Relaxed structures: Pm-3m PrCd(111) on R3m MoS2(0001)

1 cell of PrCd(111) on 3 of MoS2(0001), with [1-10] along [10-10]; the film is strained by +1.1% and +1.1% in the plane and −0.7% along its normal. The learned potential PET-MAD placed the film on the substrate, for up to three pairs of terminations. DFT then relaxed up to 6 Å on each side of the interface, with the rest of the substrate held and the rest of the film rigid, and the same atoms of each slab alone.

The interface (6 Cd, 12 Mo, 6 Pr and 24 S atoms), relaxed in r2SCAN+rVV10:
48
Lattice="0 5.5037 0 -4.7663 -2.7519 0 0 0 50.4" pbc="T T F"
S -3.18 -1.825 7.122
S -1.591 0.926 7.122
S -0.002 3.678 7.122
Mo -3.18 0.008 8.676
Mo -0.003 0.008 8.676
Mo -1.591 2.76 8.676
S -3.179 -1.824 10.23
S -1.591 0.927 10.23
S -0.002 3.679 10.23
S -3.178 0 13.265
S 0 0 13.265
S -1.589 2.752 13.265
Mo -1.589 -0.917 14.819
Mo -3.178 1.835 14.819
Mo 0 1.835 14.819
S -3.178 0 16.375
S 0 0 16.375
S -1.589 2.752 16.375
S -1.589 -0.917 19.468
S -3.178 1.835 19.468
S 0 1.835 19.468
Mo -3.178 -1.835 21.022
Mo -1.589 0.917 21.022
Mo 0 3.669 21.022
S -1.589 -0.917 22.577
S -3.178 1.835 22.577
S 0 1.835 22.577
S -1.585 0.917 25.662
S -3.17 3.658 25.666
S -0.003 3.658 25.662
Mo -3.174 -0.004 27.216
Mo -1.583 2.743 27.224
Mo 0 5.491 27.212
S -3.204 -1.825 28.808
S -4.731 0.926 28.809
S -1.586 0.876 28.81
Pr -1.583 2.749 31.038
Cd -3.175 -0.003 32.293
Pr -4.76 2.746 33.386
Cd -1.579 2.758 34.412
Pr -3.174 -0.002 35.598
Cd -4.765 2.746 36.623
Pr -1.588 2.746 37.726
Cd -3.177 -0.001 38.898
Pr -0.003 5.5 39.923
Cd -1.589 2.75 41.294
Pr -3.179 -0.003 42.212
Cd -4.765 2.747 43.064

The strained slab of Pm-3m PrCd(111) alone (6 Cd and 6 Pr atoms), relaxed in r2SCAN+rVV10:
12
Lattice="0 5.5037 0 -4.7663 -2.7519 0 0 0 25.6" pbc="T T F"
Pr -1.609 2.712 6.984
Cd -3.202 -0.047 7.87
Pr 0 5.502 9.048
Cd -1.583 2.763 10.162
Pr -3.175 0.007 11.23
Cd -0.002 0.003 12.323
Pr -1.591 2.755 13.426
Cd -3.18 0.008 14.599
Pr -0.006 0.005 15.623
Cd -1.592 2.759 16.994
Pr -3.182 0.006 17.913
Cd -0.001 0.004 18.764

The interface (6 Cd, 12 Mo, 6 Pr and 24 S atoms), relaxed in r2SCAN+rVV10:
48
Lattice="0 5.5037 0 -4.7663 -2.7519 0 0 0 50.4" pbc="T T F"
S -3.18 -1.825 7.417
S -1.591 0.926 7.417
S -0.002 3.678 7.417
Mo -3.18 0.008 8.971
Mo -0.003 0.008 8.971
Mo -1.591 2.76 8.971
S -3.179 -1.824 10.525
S -1.591 0.927 10.525
S -0.002 3.679 10.525
S -3.178 0 13.56
S 0 0 13.56
S -1.589 2.752 13.56
Mo -1.589 -0.917 15.114
Mo -3.178 1.835 15.114
Mo 0 1.835 15.114
S -3.178 0 16.669
S 0 0 16.669
S -1.589 2.752 16.669
S -1.589 -0.917 19.763
S -3.178 1.835 19.763
S 0 1.835 19.763
Mo -3.178 -1.835 21.317
Mo -1.589 0.917 21.317
Mo 0 3.669 21.317
S -1.589 -0.917 22.872
S -3.178 1.835 22.872
S 0 1.835 22.872
S -4.752 0.91 25.909
S -1.581 0.909 25.909
S -3.169 3.666 25.914
Mo -3.165 -0.001 27.472
Mo -4.761 2.743 27.462
Mo -1.575 2.743 27.461
S -4.754 0.904 29.056
S -1.586 0.917 29.058
S -3.161 3.667 29.054
Cd -4.745 -2.735 31.281
Pr -1.573 2.763 31.496
Cd -3.178 -0.009 32.939
Pr -4.756 2.75 34.234
Cd -1.569 2.763 35.054
Pr -3.168 0.003 36.335
Cd -4.757 2.755 37.438
Pr -1.585 2.755 38.576
Cd -3.171 0.008 39.727
Pr -4.757 -2.746 40.835
Cd -1.576 2.756 41.925
Pr -3.167 0.003 42.931

The strained slab of Pm-3m PrCd(111) alone (6 Cd and 6 Pr atoms), relaxed in r2SCAN+rVV10:
12
Lattice="0 5.5037 0 -4.7663 -2.7519 0 0 0 25.6" pbc="T T F"
Cd -4.747 2.753 6.935
Pr -1.575 2.744 7.824
Cd -3.161 -0.002 8.707
Pr -4.743 2.764 10.019
Cd -1.565 2.767 11.073
Pr -3.155 0.014 12.167
Cd -4.744 -2.738 13.27
Pr -1.572 2.766 14.408
Cd -3.158 0.018 15.559
Pr -4.744 -2.736 16.667
Cd -1.563 2.767 17.757
Pr -3.154 0.014 18.763
